Relaxed structures from a DFT study of N on O's site in amorphous In-Ga-Zn oxide (In:Ga:Zn = 5:1:3)

They can include metastable forms and reference structures, such as a clean host or a free molecule. Learned potentials proposed many of the starting structures, and made any amorphous part.

A periodic cell (Ga8In40NO95Zn24, charge -1), relaxed in HSE06:
168
Lattice="12.8931 0 0 0 12.8931 0 0 0 12.8931" pbc="T T T"
O 3.874 4.012 0.041
In 9.783 8.423 0.046
In 5.75 10.229 0.149
In 0.935 10.6 0.074
In 6.398 6.923 0.17
O 11.456 1.456 0.394
Zn 2.767 5.605 0.484
O 1.395 2.599 0.579
O 4.729 11.954 0.643
O 8.822 12.569 0.609
Zn 0.222 4.156 0.693
O 4.234 6.858 0.784
O 1.903 12.322 0.828
O 6.021 1.957 1.022
O 8.254 7.257 1.124
Zn 7.963 1.401 1.233
O 6.942 4.873 1.205
O 0.097 9.171 1.16
In 3.304 2.354 1.34
O 9.356 2.837 1.31
In 9.119 5.016 1.338
O 1.05 5.781 1.323
O 7.206 10.221 1.613
Zn 0.886 7.587 1.866
O 4.54 9.583 1.891
O 9.945 9.402 2.005
O 10.542 6.387 2.056
In 8.844 11.303 2.253
In 3.636 11.844 2.336
In 11.076 1.875 2.444
Ga 4.178 7.822 2.379
O 12.176 3.791 2.469
Zn 11.781 9.504 2.616
O 3.828 0.985 2.804
O 2.648 3.635 2.896
O 2.456 7.848 2.982
O 7.387 0.931 3.101
Zn 5.618 1.629 3.056
In 9.091 7.629 3.107
O 5.34 6.623 3.19
O 10.017 12.887 3.23
O 0.079 1.19 3.255
In 6.6 5.033 3.253
In 12.001 5.744 3.352
In 6.18 9.837 3.388
O 8.618 5.323 3.481
O 12.502 7.803 3.503
In 0.865 3.119 3.701
O 2.29 11.225 3.832
O 5.492 3.433 3.93
O 5.211 11.633 3.979
Zn 3.733 4.327 4.222
O 7.356 8.226 4.25
O 11.974 10.742 4.163
O 8.185 10.872 4.226
Ga 8.664 1.4 4.281
O 10.186 2.456 4.276
Zn 2.754 9.393 4.282
O 4.6 8.789 4.382
In 0.498 12.409 4.398
O 0.87 5.319 4.55
Zn 2.04 6.821 4.606
Ga 5.362 7.199 5.026
O 10.095 8.215 4.981
In 9.368 4.223 5.106
In 10.25 11.883 5.089
O 11.169 5.215 5.234
O 3.743 6.076 5.295
Zn 6.761 12.162 5.252
O 7.835 2.843 5.424
O 6.528 5.614 5.439
In 12.232 8.72 5.361
In 3.689 12.084 5.424
O 1.508 8.503 5.532
O 8.488 0.219 5.711
O 1.971 0.278 5.731
O 0.723 2.963 5.816
In 8.333 9.333 5.784
O 11.922 0.003 5.981
O 3.721 3.493 6.085
In 5.95 3.595 6.078
O 5.228 0.311 6.213
Zn 2.412 2.055 6.425
Zn 10.173 6.778 6.382
In 0.128 5.189 6.544
O 3.627 10.349 6.608
In 12.062 2.006 6.727
O 5.714 7.934 6.749
O 6.773 10.652 6.707
O 9.586 10.779 6.748
Ga 3.561 5.183 6.937
O 12.58 10.05 6.93
O 9.042 5.242 6.984
O 12.037 7.101 6.983
Zn 8.239 1.64 7.064
Ga 5.257 9.668 7.241
In 7.187 6.436 7.284
In 1.754 9.553 7.289
O 10.14 2.216 7.441
O 8.669 7.997 7.413
O 1.961 5.673 7.599
O 6.372 2.362 7.707
O 5.256 5.047 7.693
Zn 12.667 12.017 7.666
Ga 5.013 1.073 7.859
Zn 10.892 10.109 7.952
Zn 8.1 11.616 7.968
O 3.231 1.5 8.135
O 12.202 3.981 8.068
O 12.858 1.096 8.459
O 1.427 11.329 8.54
In 10.043 4.04 8.55
O 8.439 0.543 8.73
Zn 11.649 7.261 8.879
O 2.154 8.473 8.967
O 5.072 9.816 9.076
O 11.274 11.714 9.107
In 1.928 0.349 9.236
In 10.521 0.764 9.257
O 7.002 6.824 9.319
O 5.726 0.402 9.38
O 8.102 3.936 9.449
O 10.748 8.888 9.391
In 8.652 8.586 9.483
O 8.111 10.563 9.601
O 10.373 5.804 9.729
In 2.105 6.355 9.678
In 7.074 2.039 9.804
In 5.479 5.115 9.754
In 0.116 3.258 9.978
O 4.136 6.614 9.964
Zn 5.438 8.14 10.017
Zn 5.349 11.52 9.964
O 2.023 4.209 10.088
O 0.037 6.601 10.133
O 10.878 2.676 10.159
In 2.273 10.108 10.172
O 3.281 11.976 10.346
O 5.229 3.194 10.527
In 8.398 5.663 10.678
Zn 11.472 10.471 10.677
O 1.314 1.603 10.82
O 0.302 9.573 11.098
O 9.797 0.401 11.182
In 3.166 2.909 11.176
O 8.684 7.661 11.318
Ga 11.3 5.646 11.391
In 8.465 11.686 11.358
O 6.522 5.398 11.593
Ga 0.273 7.781 11.59
O 6.433 11.857 11.641
O 7.705 2.283 11.805
O 12.396 4.249 11.783
O 1.998 7.157 11.856
N 5.597 8.516 11.918
O 10.013 10.371 12.032
In 9.875 2.523 12.061
O 9.697 4.796 12.184
Zn 3.65 8.162 12.228
O 2.82 10.01 12.188
O 12.485 12.01 12.203
Zn 3.27 12.278 12.243
O 3.82 1.316 12.33
O 11.506 7.281 12.279
Zn 5.675 0.528 12.636
In 6.077 3.593 12.611
In 0.557 0.905 12.764
Zn 10.704 12.517 12.785
